Relaxed crystal structures

Li4PbO4 (Cmcm), relaxed in HSE06:
{"group": "Cmcm", "cell": {"a": 8.297, "b": 7.223, "c": 6.518}, "sites": [["Li", "8e", 0.1545, 0, 0], ["Li", "8g", 0.1447, 0.2569, 0.25], ["Pb", "4c", 0, 0.6465, 0.25], ["O", "8f", 0, 0.2056, 0.02], ["O", "8g", 0.2214, 0.5166, 0.25]]}

Li4BeO2(O2) (Cmcm), relaxed in HSE06:
{"group": "Cmcm", "cell": {"a": 6.384, "b": 8.029, "c": 5.764}, "sites": [["Li", "8e", 0.1838, 0, 0], ["Li", "8g", 0.1597, 0.2752, 0.25], ["Be", "4c", 0, 0.7117, 0.25], ["O", "8f", 0, 0.1907, -0.0165], ["O", "8g", 0.1154, 0.5236, 0.25]]}
